Relaxed structures from a DFT study of an O vacancy near the interface of amorphous Al2O3 on amorphous InGaZn4O7

They can include metastable forms and reference structures, such as a clean host or a free molecule. Learned potentials proposed many of the starting structures, and made any amorphous part.

A periodic cell (Al104Ga22In22O309Zn88), relaxed in HSE06:
545
Lattice="11 11 0 -11 11 0 0 0 25.5228" pbc="T T T"
Zn 3.573 4.387 0.02
O -8.827 11.313 0.007
Al -7.386 12.345 0.04
Al 3.627 12.351 0.029
Zn 3.575 15.382 0.041
Zn 0.56 1.348 0.171
O -2.426 7.79 0.172
Zn 0.567 12.346 0.181
O -5.484 14.874 0.151
O 5.523 14.878 0.168
O -2.429 18.758 0.156
Al -0.303 4.594 0.315
Zn 2.262 6.96 0.33
Zn -5.904 8.652 0.348
Al -0.301 15.592 0.326
Zn 2.26 17.964 0.335
Zn -0.468 7.922 0.42
Zn 5.102 8.635 0.353
Zn -0.468 18.913 0.396
Ga -4.357 11.517 0.484
Ga 6.656 11.497 0.483
O -3.999 9.747 0.559
O 7.015 9.727 0.55
In -3.414 16.83 0.635
In -3.411 5.848 0.66
O -7.793 8.842 0.759
O 3.212 8.837 0.76
O 3.01 5.614 1.415
O -4.983 7.219 1.411
O 6.026 7.203 1.409
Zn -2.373 13.307 1.415
Zn 8.626 13.297 1.404
O 3.007 16.617 1.422
O -7.037 12.862 1.697
O 3.967 12.869 1.687
O -0.554 1.562 1.822
O -0.557 12.565 1.826
O -3.221 14.996 2.049
O -3.214 3.982 2.058
O -0.111 4.484 2.098
O 0.877 7.609 2.097
In -3.248 8.468 2.098
In 7.759 8.457 2.092
O -4.129 12.369 2.1
O 6.878 12.357 2.093
O -0.121 15.489 2.11
O 0.873 18.61 2.085
In -5.27 14.204 2.249
In 5.736 14.199 2.257
Zn -6.527 6.532 2.372
Zn 4.475 6.528 2.366
O -2.342 6.595 2.547
Zn 1.377 5.711 2.56
Zn -8.626 8.899 2.593
Zn 2.384 8.899 2.593
Zn 1.372 16.715 2.564
O -2.317 17.602 2.55
Zn -0.288 10.905 2.78
Zn 10.722 10.907 2.792
O -1.456 9.363 2.946
O -1.458 20.37 2.941
O 1.687 10.686 3.041
Ga 3.067 11.971 3.039
Zn 0.347 2.807 3.144
O -9.31 10.682 3.06
Ga -7.934 11.963 3.052
Zn 0.342 13.808 3.153
O -6.112 15.882 3.3
O 4.881 15.881 3.303
Zn -0.497 7.702 3.537
Zn -0.513 18.693 3.522
In -2.053 4.832 3.631
O -7.198 7.92 3.622
O 3.806 7.914 3.618
O -4.035 9.588 3.632
O 6.963 9.576 3.624
In -2.056 15.835 3.634
O 2.187 2.446 3.806
O 4.402 11.023 3.846
Zn 6.313 11.642 3.847
O 2.187 13.451 3.793
O -6.592 11.02 3.86
Zn -4.686 11.653 3.854
O 1.973 5.463 4.44
Zn -5.701 8.944 4.44
Zn 5.307 8.927 4.443
O 5.566 13.547 4.351
O -5.447 13.552 4.361
O 1.963 16.468 4.444
In 3.463 3.86 4.614
Ga -2.353 10.007 4.59
Ga 8.645 10 4.586
In 3.444 14.869 4.627
O -0.774 3.413 4.676
O -0.785 14.408 4.681
Zn -5.233 5.713 4.83
O -0.72 11.159 4.78
O 10.283 11.158 4.786
Zn -5.233 16.715 4.837
O 0.939 8.389 4.876
O 0.924 19.382 4.863
O -1.025 6.317 5.021
O -1.036 17.309 5.029
Zn 2.625 7.314 5.081
Zn 1.053 10.343 5.112
Zn 2.611 18.321 5.079
Zn -9.957 10.328 5.158
O -3.406 5.024 5.279
O -3.413 16.013 5.284
O -3.325 11.419 5.361
O 7.674 11.409 5.355
O -4.65 7.365 5.561
O 6.352 7.364 5.57
In 0.4 4.839 5.731
Zn -6.741 11.45 5.748
Zn 4.251 11.455 5.734
In 0.391 15.834 5.739
O -2.07 8.63 5.781
O -2.074 19.625 5.779
Ga -2.87 6.864 5.906
Zn 9.415 12.527 5.934
Ga -2.871 17.86 5.913
Zn -1.584 12.523 5.952
O 4.641 4.64 6.085
O 4.641 15.642 6.084
O -5.894 9.732 6.211
O 5.089 9.732 6.196
O -8.596 11.211 6.236
O 2.393 11.201 6.217
In -4.55 14.218 6.189
In 6.446 14.221 6.175
In -0.246 7.947 6.594
In -0.254 18.94 6.589
O 1.802 3.582 6.694
O 1.797 14.57 6.676
O 3.251 7.711 6.862
Zn -4.358 10.8 6.923
Zn 6.633 10.791 6.912
O 3.234 18.732 6.861
Zn 1.505 1.668 7.011
O -5.629 12.452 7.035
O 5.373 12.45 7.014
Zn 1.506 12.647 7.044
O 8.192 13.46 7.132
Zn -5.705 8.102 7.215
O -2.816 13.447 7.159
Zn 5.335 8.137 7.252
O 0.564 6.155 7.426
O 0.559 17.163 7.422
Zn -8.258 9.58 7.499
Zn 2.753 9.572 7.458
O 0.734 20.442 7.536
O -0.298 1.474 7.603
O 0.75 9.401 7.593
O -0.309 12.443 7.616
O -2.268 6.913 7.732
O -2.273 17.904 7.738
Zn 4.68 5.124 7.969
Zn 4.68 16.11 7.983
O -4.756 15.038 8.199
O 6.261 15.05 8.181
Zn 2.317 6.797 8.259
Zn 2.318 17.785 8.257
Zn -1.303 2.867 8.541
Ga 1.965 3.84 8.539
O 6.768 9.625 8.452
O -4.211 9.688 8.489
Ga 1.966 14.824 8.53
O -5.411 6.764 8.553
O 5.603 6.751 8.553
Zn -6.77 12.181 8.582
Zn 4.237 12.171 8.574
Zn -1.299 13.852 8.559
Zn 0.026 21.832 8.648
Zn 0.043 10.815 8.679
Zn -3.696 5.639 8.843
Zn -4.02 13.367 8.82
Zn 6.999 13.368 8.786
Zn -3.69 16.631 8.833
O 3.846 10.283 8.921
O 2.561 13.111 8.901
Zn -0.747 5.729 8.96
O -7.17 10.308 8.965
O -8.418 13.147 8.955
Zn -0.758 16.723 8.96
O 3.125 5.107 9.145
In -2.657 8.518 9.133
O 3.107 16.114 9.119
In 8.34 8.505 9.164
O -2.206 4.479 9.335
O 0.399 4.002 9.445
O 0.378 15.003 9.401
O -2.222 15.466 9.352
O -1.499 10.128 9.739
O 9.495 10.14 9.708
O 2.392 7.699 9.906
O 5.698 12.405 9.911
O 2.372 18.736 9.883
O -5.35 12.415 9.966
Zn -5.292 10.237 10.107
Zn 5.709 10.238 10.093
O -2.46 13.043 10.098
O 8.561 13.05 10.071
O -0.538 7.116 10.29
O -9.826 10.972 10.252
O 1.194 10.957 10.278
O -0.552 18.123 10.281
O -3.466 7.114 10.42
Zn -5.484 7.308 10.413
Zn 5.548 7.271 10.416
O -3.449 18.085 10.442
In -8.164 9.624 10.731
In 2.864 9.597 10.692
Ga -2.441 11.373 10.846
Ga 8.567 11.391 10.846
In -8.889 12.697 10.987
In 2.184 12.677 10.996
Ga -2.564 3.682 11.099
Ga 1.092 7.267 11.095
Ga -2.571 14.674 11.114
Ga 1.088 18.255 11.076
Zn 3.475 5.11 11.223
O 4.781 8.831 11.259
O -6.257 8.868 11.29
O 6.62 14.907 11.34
Zn 3.457 16.098 11.274
Zn 0.415 4.404 11.396
Zn -0.192 10.024 11.446
O 7.172 10.409 11.383
O -3.865 10.458 11.429
Ga -5.582 13.447 11.444
Ga 5.437 13.47 11.373
O -4.383 14.858 11.408
Zn 0.396 15.36 11.378
Zn -0.232 20.971 11.386
O 3.737 14.178 11.495
Zn -2.016 6.973 11.735
O -7.264 14.191 11.703
O -1.39 4.929 11.84
O 3.546 11.295 11.789
Zn -1.993 17.94 11.772
O -6.062 6.158 11.943
O -1.402 15.905 11.857
O 4.953 6.124 11.959
O -7.639 11.35 11.971
O 1.671 16.738 12.038
O 1.2 19.824 12.035
O 1.715 5.761 12.073
O 1.201 8.82 12.062
O 0.748 13.627 12.133
O 0.786 2.689 12.219
O -1.227 11.459 12.198
O 9.832 11.472 12.157
O -1.608 19.694 12.618
O -1.605 8.67 12.661
Zn -4.527 5.315 12.755
Zn -4.513 16.302 12.788
O -2.518 2.643 12.88
Zn -6.342 7.816 13.018
Zn 4.725 7.833 12.994
Zn -3.248 9.61 13.045
Zn 7.719 9.568 13.03
O -2.505 13.684 13.001
Ga -0.784 2 13.148
O 5.698 12.621 13.092
O -5.437 12.649 13.225
Ga -0.764 12.992 13.175
Al 4.199 11.501 13.386
Al -6.883 11.468 13.511
O -2.989 6.233 13.599
O -2.979 17.203 13.62
Zn 0.007 8.589 13.701
Zn 0.017 19.627 13.664
Zn -1.336 5.26 13.785
Zn -1.39 16.114 13.837
O 2.999 7.5 13.892
Zn -6.688 14.351 13.933
O 2.912 18.436 13.925
Al 1.974 6.049 14.028
Zn 4.335 14.273 14.005
Al 1.86 16.98 14.022
O -4.647 8.303 14.104
O 6.346 8.271 14.137
Ga 7.13 13.444 14.1
O 0.125 17.733 14.132
Zn 1.6 2.656 14.234
O 2.692 4.368 14.248
O 0.192 6.661 14.205
O 3.292 12.655 14.223
Ga -3.875 13.445 14.195
Zn 1.636 13.613 14.194
O 2.829 15.483 14.204
O -6.793 9.856 14.313
O 4.234 9.948 14.328
O 6.206 15.093 14.317
O 0.292 1.208 14.38
O -0.498 3.695 14.413
O 0.267 12.153 14.377
O -0.244 14.738 14.398
O -4.836 15.077 14.362
O 7.169 10.617 14.605
O -3.808 10.651 14.641
O -7.687 12.457 14.718
Al 2.847 8.896 14.949
O 1.221 9.583 14.88
O 1.231 20.624 14.881
Al -3.41 7.301 14.961
Al -8.195 8.827 14.969
Al -3.421 18.259 14.991
Al -5.206 9.697 15.229
Al 5.779 9.721 15.274
Al -10.679 10.985 15.565
Al 0.382 10.992 15.604
O 7.808 12.89 15.749
O -1.934 7.835 15.817
O -1.904 18.809 15.813
O 1.762 5.969 15.947
O 9.656 10.396 15.89
O -3.228 12.924 15.851
O 1.34 16.653 15.917
Al -0.166 17.765 15.938
O 4.318 5.696 16.029
Al 0.149 6.73 16.034
O -1.312 10.455 16.003
Al -2.888 11.224 16.006
Al 8.077 11.176 15.971
Al 5.908 15.783 16.05
O 4.329 16.732 16.042
Al -0.273 3.81 16.124
O -6.494 14.239 16.138
Al 0.197 15.103 16.096
Al 3.097 15.37 16.146
Al -5.179 15.718 16.095
Al 2.926 4.447 16.175
O -4.179 6.389 16.236
O 1.82 14.135 16.154
O 4.687 14.27 16.157
O 1.448 3.244 16.279
O -4.125 17.279 16.262
Al -6.862 12.529 16.357
O -1.178 16.38 16.41
O -5.837 11.093 16.461
O -0.931 5.439 16.575
O -7.892 8.285 16.602
O 3.18 8.386 16.593
O 5.333 11.142 16.558
O -4.631 8.923 16.711
O 6.397 8.865 16.711
O -3.598 4.165 16.976
Al -1.27 8.971 16.962
Al -1.286 19.992 16.973
O 0.316 8.184 17.084
O -10.322 11.549 17.113
O 0.949 11.474 17.105
Al 4.81 12.779 17.115
O -3.81 15.023 17.092
O 0.276 19.143 17.058
O -1.152 2.893 17.268
O -0.291 13.996 17.324
Al 3.509 6.499 17.445
Al -2.469 5.384 17.548
Al 1.435 13.075 17.544
Al 7.949 13.534 17.516
Al -2.623 16.287 17.478
Al 3.59 17.48 17.509
Al 1.417 1.998 17.574
O 7.733 11.014 17.722
O -3.425 11.136 17.732
Al -4.56 7.496 17.817
Al 6.41 7.452 17.842
Al 1.916 8.669 17.829
O -7.898 12.466 17.78
Al -3.528 13.342 17.751
O 3.017 4.752 17.941
Al -5.034 10.293 17.935
O 3.255 12.552 17.903
O 3.079 15.758 17.93
Al 1.853 19.576 17.859
Al 6.07 10.25 17.986
O 6.176 13.331 18.199
O 5.012 6.548 18.458
O -5.917 6.559 18.486
O -3.199 6.638 18.567
O 2.401 7.21 18.632
O -1.584 9.463 18.642
O -3.252 17.564 18.575
O 2.446 18.171 18.663
O -1.536 20.437 18.664
O -8.807 10.025 18.777
O -2.041 12.895 18.774
O 2.24 10.019 18.862
O 1.04 2.958 18.973
Al -0.709 14.137 19.033
O -1.855 15.547 19.01
Al -0.846 3.1 19.137
O -1.837 4.607 19.101
O 5.958 8.825 19.079
O -5.068 8.873 19.064
O 8.761 12.915 19.096
Al -2.02 11.185 19.208
Al 8.937 11.152 19.24
Al -7.72 11.378 19.171
Al 3.29 11.395 19.213
O 1.314 13.861 19.159
O 5.068 11.145 19.313
O -5.963 11.203 19.257
Al 2.517 4.194 19.514
Al 2.564 15.146 19.496
Al -5.21 14.037 19.617
Al 5.799 14.093 19.727
Al -1.028 8.548 20.049
Al -1.007 19.484 20.041
O -4.506 4.701 20.07
O 1.122 5.308 20.075
Al -5.775 5.926 20.128
Al 5.197 5.906 20.105
O 0.697 8.431 20.138
O -7.075 14.065 20.061
O 4.028 14.139 20.112
O -4.55 15.683 20.103
O 1.164 16.287 20.073
Al -2.81 16.576 20.119
O 0.725 19.407 20.088
Al -2.808 5.653 20.162
O 10.66 11.268 20.243
Al 1.994 6.973 20.334
O -0.338 11.252 20.251
Al -9.833 10.144 20.38
Al 1.191 10.151 20.417
Al 2.036 17.93 20.352
O -1.673 17.976 20.441
O -1.669 7.027 20.465
O 7.746 10.801 20.546
O -3.224 10.919 20.526
O 3.564 5.556 20.637
Al 5.012 8.643 20.568
Al -5.965 8.656 20.575
O -8.573 11.423 20.73
O 3.599 16.587 20.659
Al 6.089 11.337 20.832
Al -4.913 11.377 20.758
O 2.448 11.425 20.785
O -0.518 14.04 20.906
O -0.514 3.05 20.973
O -7.683 8.344 20.982
O 3.289 8.333 20.979
O -5.104 13.07 21.149
O -5.124 7.187 21.2
O 5.827 7.168 21.195
O 5.947 13.059 21.156
Al 0.548 4.379 21.424
Al 0.601 15.31 21.391
O -1.524 9.215 21.626
O -5.678 10.032 21.617
Al -0.254 12.445 21.64
O -1.481 20.177 21.619
Al -0.263 1.432 21.659
O 5.293 9.988 21.651
Al -6.712 13.63 21.803
Al 4.292 13.64 21.845
O 2.156 3.776 22.033
O -2.626 5.575 22.025
O 2.225 14.759 22.046
O -2.595 16.524 22.009
O 1.827 6.644 22.137
O 1.851 17.644 22.142
Al -1.971 7.328 22.187
Al -2.6 10.534 22.211
Al 8.403 10.477 22.212
Al -1.974 18.271 22.166
O -10.048 10.063 22.312
O 0.94 10.093 22.353
Al 3.273 5.331 22.502
Al -8.649 11.317 22.527
O 9.232 12.116 22.512
O -1.755 12.157 22.521
Al 3.301 16.333 22.515
Al 2.353 11.338 22.563
Al -8.012 8.072 22.745
Al 2.975 8.068 22.744
O -7.054 12.156 22.739
O 3.971 12.156 22.762
O -6.302 15.074 22.813
O 4.739 15.085 22.826
O 1.069 1.606 22.91
O 1.065 12.638 22.911
O -0.173 15.775 22.948
O -0.227 4.85 22.96
O -3.358 7.934 23.033
O 7.637 7.912 22.995
O -4.142 11.322 23.028
O 6.845 11.307 23.006
Al -5.015 7.23 23.097
Al 5.968 7.215 23.073
O -6.775 6.831 23.165
O 4.202 6.822 23.163
O -0.556 18.477 23.241
Al -2.047 4.605 23.338
O -0.558 7.527 23.26
Al -2.015 15.562 23.322
Al -0.377 20.295 23.33
Al -0.381 9.337 23.369
Al -5.921 10.602 23.351
Al 5.073 10.571 23.372
O -3.438 14.384 23.402
O 7.569 14.386 23.401
O -7.744 9.861 23.465
O 3.256 9.856 23.476
Al 7.901 12.658 23.533
Al 0.809 6.371 23.641
Al -3.092 12.669 23.554
Al 0.827 17.345 23.634
Al 1.648 3.259 23.752
Al 1.647 14.279 23.76
O 8.974 9.928 23.867
O -2.024 9.972 23.88
Al -4.96 15.214 23.984
Al 6.058 15.22 24.012
O 2.275 5.09 24.084
O -5.249 8.889 24.065
O 5.76 8.863 24.071
O 2.294 16.097 24.089
O -4.456 5.883 24.226
O 1.935 7.88 24.21
O -4.476 16.877 24.209
O 1.946 18.875 24.208
Al -3.289 8.92 24.544
Al 7.706 8.881 24.528
O -8.005 13.727 24.768
O 3.012 13.735 24.756
Al -8.875 9.578 24.985
Al 2.128 9.58 24.993
O 0.303 20.54 25.042
O 0.376 3.166 25.063
O -1.921 4.762 25.12
O 0.307 9.556 25.079
O -5.954 11.432 25.065
O 5.052 11.41 25.076
O 0.403 14.169 25.098
O -1.907 15.747 25.104
O -2.97 12.486 25.277
O 8.027 12.475 25.259
O 0.348 6.167 25.412
O 0.355 17.157 25.405
O 2.184 11.322 25.511
